Relaxed structures: Cmcm HfSi2(010) on P63/mmc Pt2Si3(10-10)

10 cells of HfSi2(010) on 3 of Pt2Si3(10-10), with [10-3] along [1-210]; the film is strained by +4.0% and +1.7% in the plane and −2.0% along its normal. The learned potential PET-MAD placed the film on the substrate, for up to three pairs of terminations. DFT then relaxed up to 6 Å on each side of the interface, with the rest of the substrate held and the rest of the film rigid, and the same atoms of each slab alone.

The interface (40 Hf, 48 Pt and 152 Si atoms), relaxed in r2SCAN+rVV10:
240
Lattice="11.7078 0 0 0 12.003 0 0 0 40.32" pbc="T T F"
Si 3.901 9.014 7.172
Si 7.804 9.014 7.172
Si 11.706 9.014 7.172
Si 1.949 0.762 7.916
Si 5.851 0.762 7.916
Si 9.754 0.762 7.916
Si 1.952 5.258 7.913
Si 5.854 5.258 7.913
Si 9.757 5.258 7.913
Pt 1.949 7.651 7.89
Pt 5.852 7.651 7.89
Pt 9.755 7.651 7.89
Pt 1.949 10.373 7.882
Pt 5.851 10.373 7.882
Pt 9.754 10.373 7.882
Pt 0 1.645 8.996
Pt 3.902 1.645 8.996
Pt 7.805 1.645 8.996
Pt -0.001 4.373 8.992
Pt 3.902 4.373 8.992
Pt 7.804 4.373 8.992
Si 3.901 6.775 8.985
Si 7.804 6.775 8.985
Si 11.706 6.775 8.985
Si 3.901 11.246 8.982
Si 7.803 11.246 8.982
Si 11.706 11.246 8.982
Si 1.952 3.011 10.014
Si 5.855 3.011 10.014
Si 9.757 3.011 10.014
Si 1.954 9.002 10.137
Si 5.856 9.002 10.137
Si 9.759 9.002 10.137
Si -0.001 0.783 11.221
Si 3.902 0.783 11.221
Si 7.804 0.783 11.221
Si 0 5.221 11.22
Si 3.903 5.221 11.22
Si 7.805 5.221 11.22
Pt 0.001 7.649 11.229
Pt 3.904 7.649 11.229
Pt 7.807 7.649 11.229
Pt 0 10.358 11.219
Pt 3.902 10.358 11.219
Pt 7.805 10.358 11.219
Pt 1.951 1.644 12.334
Pt 5.854 1.644 12.334
Pt 9.757 1.644 12.334
Pt 1.951 4.357 12.334
Pt 5.854 4.357 12.334
Pt 9.757 4.357 12.334
Si 1.951 6.779 12.334
Si 5.854 6.779 12.334
Si 9.757 6.779 12.334
Si 1.951 11.226 12.334
Si 5.854 11.226 12.334
Si 9.757 11.226 12.334
Si 0 3.001 13.461
Si 3.903 3.001 13.461
Si 7.805 3.001 13.461
Si 0 9.002 13.461
Si 3.903 9.002 13.461
Si 7.805 9.002 13.461
Si 1.954 0.749 14.561
Si 5.828 0.725 14.557
Si 9.771 0.752 14.578
Si 5.894 5.243 14.559
Si 9.784 5.227 14.552
Si 2.036 5.253 14.561
Pt 5.797 7.644 14.648
Pt 9.759 7.639 14.559
Pt 1.948 10.336 14.552
Pt 5.927 10.351 14.614
Pt 2.01 7.638 14.669
Pt 9.763 10.343 14.657
Pt 7.786 1.571 15.642
Pt 7.876 4.322 15.649
Pt 0.059 4.371 15.589
Pt 3.962 4.364 15.615
Si 7.802 6.756 15.599
Pt 3.861 1.605 15.738
Pt 0.035 1.657 15.698
Si 0.007 6.792 15.681
Si 3.905 11.194 15.684
Si 0.031 11.25 15.661
Si 3.914 6.843 15.927
Si 7.829 11.111 15.909
Si 9.785 3.043 16.711
Si 1.994 3.071 16.664
Si 5.842 2.456 16.797
Si 5.95 9.075 16.892
Si 2.024 8.871 16.988
Si 9.781 8.992 16.95
Pt 7.806 7.739 17.744
Si 8.026 5.353 17.83
Pt 3.996 10.164 17.815
Pt 0.026 10.285 17.82
Si 0.098 0.7 17.928
Si 7.745 0.713 17.948
Si 0.12 5.151 17.856
Si 3.85 5.165 17.89
Pt 0.041 7.567 17.934
Si 3.876 0.634 18.038
Pt 6.007 4.262 18.335
Pt 3.737 7.45 18.412
Pt 7.785 10.398 18.409
Pt 9.692 1.75 18.834
Pt 2.027 3.965 18.953
Pt 9.913 4.534 19.045
Si 6.022 6.674 19.046
Si 9.71 6.928 19.064
Si 2.031 10.772 19.119
Si 9.918 11.3 19.052
Pt 5.926 1.624 19.225
Si 1.741 6.459 19.249
Pt 1.95 1.113 19.421
Si 5.645 11.158 19.364
Si 0.038 2.802 19.583
Si 7.834 3.131 19.574
Si 4.185 3.568 19.923
Si 7.88 9.88 20.909
Si 3.576 7.659 20.958
Si 6.771 6.34 21.349
Si 9.274 7.72 21.263
Si 2.091 9.736 21.275
Si 6.649 0.4 21.4
Si 9.341 1.54 21.374
Si 10.45 5.078 21.411
Si 5.684 8.817 21.406
Si 11.522 8.753 21.365
Si 10.409 11.184 21.353
Si 0.785 0.526 21.492
Si 3.21 1.576 21.53
Si 2.059 3.989 21.52
Si 4.505 5.309 21.527
Si 0.968 6.318 21.468
Si 4.479 11.127 21.469
Si 5.53 2.623 21.615
Si 8.062 4.212 21.562
Si 11.501 2.784 21.819
Hf 8.551 11.741 23.295
Hf 10.892 6.98 23.435
Hf 7.412 8.127 23.392
Hf 3.899 9.342 23.43
Hf 0.396 10.528 23.434
Hf 6.211 4.54 23.535
Hf 2.703 5.746 23.511
Hf 5.003 0.883 23.56
Hf 1.561 2.133 23.633
Hf 9.678 3.368 23.565
Si 1.545 8.149 24.148
Si 9.736 9.361 24.128
Si 6.24 10.514 24.137
Si 10.882 0.912 24.188
Si 7.371 2.099 24.187
Si 3.881 3.346 24.223
Si 0.362 4.558 24.216
Si 8.558 5.777 24.201
Si 5.058 6.96 24.167
Si 2.705 11.694 24.209
Si 11.491 8.749 25.72
Si 7.988 9.942 25.724
Si 0.944 0.311 25.775
Si 9.142 1.517 25.756
Si 5.641 2.729 25.788
Si 2.12 3.952 25.81
Si 10.32 5.156 25.774
Si 6.807 6.355 25.761
Si 3.296 7.548 25.753
Si 4.477 11.116 25.76
Hf 6.809 0.337 26.451
Hf 3.297 1.537 26.451
Hf 11.492 2.737 26.451
Hf 7.98 3.937 26.451
Hf 4.467 5.138 26.451
Hf 0.955 6.338 26.451
Hf 9.151 7.538 26.451
Hf 5.638 8.739 26.451
Hf 2.126 9.939 26.451
Hf 10.321 11.139 26.451
Si 5.055 0.935 28.525
Si 10.909 0.936 28.526
Si 1.543 2.136 28.525
Si 7.396 2.137 28.526
Si 3.884 3.337 28.526
Si 9.738 3.336 28.525
Si 0.372 4.537 28.526
Si 6.226 4.536 28.525
Si 2.713 5.737 28.525
Si 8.567 5.738 28.526
Si 5.055 6.938 28.526
Si 10.909 6.937 28.525
Si 1.543 8.138 28.526
Si 7.397 8.137 28.525
Si 3.884 9.337 28.525
Si 9.738 9.338 28.526
Si 0.372 10.538 28.525
Si 6.226 10.539 28.526
Si 2.713 11.739 28.526
Si 8.567 11.738 28.525
Hf 0.954 0.332 30.575
Hf 9.149 1.533 30.575
Hf 5.637 2.733 30.575
Hf 2.125 3.933 30.575
Hf 10.32 5.133 30.575
Hf 6.808 6.334 30.575
Hf 3.295 7.534 30.575
Hf 11.491 8.734 30.575
Hf 7.979 9.935 30.575
Hf 4.466 11.135 30.575
Si 6.808 0.332 31.345
Si 3.296 1.532 31.345
Si 11.491 2.732 31.345
Si 7.979 3.932 31.345
Si 4.467 5.133 31.345
Si 0.954 6.333 31.345
Si 9.15 7.533 31.345
Si 5.637 8.734 31.345
Si 2.125 9.934 31.345
Si 10.32 11.134 31.345
Si 5.05 0.933 33.132
Si 1.538 2.134 33.132
Si 9.733 3.334 33.132
Si 6.221 4.534 33.132
Si 2.708 5.735 33.132
Si 10.904 6.935 33.132
Si 7.391 8.135 33.132
Si 3.879 9.335 33.132
Si 0.367 10.536 33.132
Si 8.562 11.736 33.132
Hf 10.904 0.934 33.289
Hf 7.392 2.135 33.289
Hf 3.88 3.335 33.289
Hf 0.367 4.535 33.289
Hf 8.563 5.736 33.289
Hf 5.051 6.936 33.289
Hf 1.538 8.136 33.289
Hf 9.734 9.336 33.289
Hf 6.221 10.537 33.289
Hf 2.709 11.737 33.289

The strained slab of Cmcm HfSi2(010) alone (40 Hf and 80 Si atoms), relaxed in r2SCAN+rVV10:
120
Lattice="11.7078 0 0 0 12.003 0 0 0 25.6" pbc="T T F"
Si 1.058 0.267 6.797
Si 6.911 0.269 6.793
Si 3.399 1.469 6.793
Si 9.254 1.468 6.797
Si 5.742 2.668 6.797
Si 11.594 2.669 6.793
Si 2.229 3.868 6.797
Si 8.082 3.87 6.793
Si 4.57 5.07 6.793
Si 10.425 5.069 6.797
Si 1.057 6.27 6.793
Si 6.912 6.269 6.797
Si 3.4 7.469 6.797
Si 9.253 7.471 6.793
Si 5.74 8.671 6.793
Si 11.595 8.669 6.797
Si 2.228 9.871 6.793
Si 8.083 9.87 6.797
Si 4.571 11.07 6.797
Si 10.424 11.072 6.793
Hf 5.156 0.868 8.971
Hf 1.643 2.068 8.971
Hf 9.839 3.269 8.971
Hf 6.327 4.469 8.971
Hf 2.814 5.669 8.971
Hf 11.01 6.87 8.971
Hf 7.497 8.07 8.971
Hf 3.985 9.27 8.971
Hf 0.473 10.47 8.971
Hf 8.668 11.671 8.971
Si 11.01 0.868 9.539
Si 7.497 2.068 9.539
Si 3.985 3.269 9.539
Si 0.473 4.469 9.539
Si 8.668 5.669 9.539
Si 5.156 6.87 9.539
Si 1.643 8.07 9.539
Si 9.839 9.27 9.539
Si 6.327 10.47 9.539
Si 2.814 11.671 9.539
Si 1.058 0.268 11.151
Si 9.254 1.468 11.151
Si 5.741 2.669 11.151
Si 2.229 3.869 11.151
Si 10.424 5.069 11.151
Si 6.912 6.27 11.151
Si 3.4 7.47 11.151
Si 11.595 8.67 11.151
Si 8.083 9.87 11.151
Si 4.57 11.071 11.151
Hf 6.912 0.268 11.874
Hf 3.4 1.468 11.874
Hf 11.595 2.669 11.874
Hf 8.083 3.869 11.874
Hf 4.57 5.069 11.874
Hf 1.058 6.27 11.874
Hf 9.254 7.47 11.874
Hf 5.741 8.67 11.874
Hf 2.229 9.87 11.874
Hf 10.424 11.071 11.874
Si 5.158 0.867 13.948
Si 11.012 0.868 13.948
Si 1.646 2.067 13.948
Si 7.499 2.068 13.948
Si 3.987 3.269 13.948
Si 9.841 3.268 13.948
Si 0.475 4.469 13.948
Si 6.329 4.468 13.948
Si 2.816 5.668 13.948
Si 8.67 5.669 13.948
Si 5.158 6.869 13.948
Si 11.012 6.868 13.948
Si 1.645 8.07 13.948
Si 7.5 8.069 13.948
Si 3.987 9.269 13.948
Si 9.841 9.27 13.948
Si 0.475 10.469 13.948
Si 6.329 10.47 13.948
Si 2.816 11.671 13.948
Si 8.67 11.67 13.948
Hf 1.057 0.264 15.997
Hf 9.252 1.464 15.997
Hf 5.74 2.664 15.997
Hf 2.228 3.865 15.997
Hf 10.423 5.065 15.997
Hf 6.911 6.265 15.997
Hf 3.398 7.466 15.997
Hf 11.594 8.666 15.997
Hf 8.081 9.866 15.997
Hf 4.569 11.066 15.997
Si 6.911 0.263 16.768
Si 3.399 1.464 16.768
Si 11.594 2.664 16.768
Si 8.082 3.864 16.768
Si 4.569 5.064 16.768
Si 1.057 6.265 16.768
Si 9.253 7.465 16.768
Si 5.74 8.665 16.768
Si 2.228 9.866 16.768
Si 10.423 11.066 16.768
Si 5.153 0.865 18.554
Si 1.64 2.065 18.554
Si 9.836 3.266 18.554
Si 6.324 4.466 18.554
Si 2.811 5.666 18.554
Si 11.007 6.866 18.554
Si 7.494 8.067 18.554
Si 3.982 9.267 18.554
Si 0.47 10.467 18.554
Si 8.665 11.668 18.554
Hf 11.007 0.866 18.712
Hf 7.495 2.066 18.712
Hf 3.983 3.267 18.712
Hf 0.47 4.467 18.712
Hf 8.666 5.667 18.712
Hf 5.153 6.867 18.712
Hf 1.641 8.068 18.712
Hf 9.836 9.268 18.712
Hf 6.324 10.468 18.712
Hf 2.812 11.669 18.712
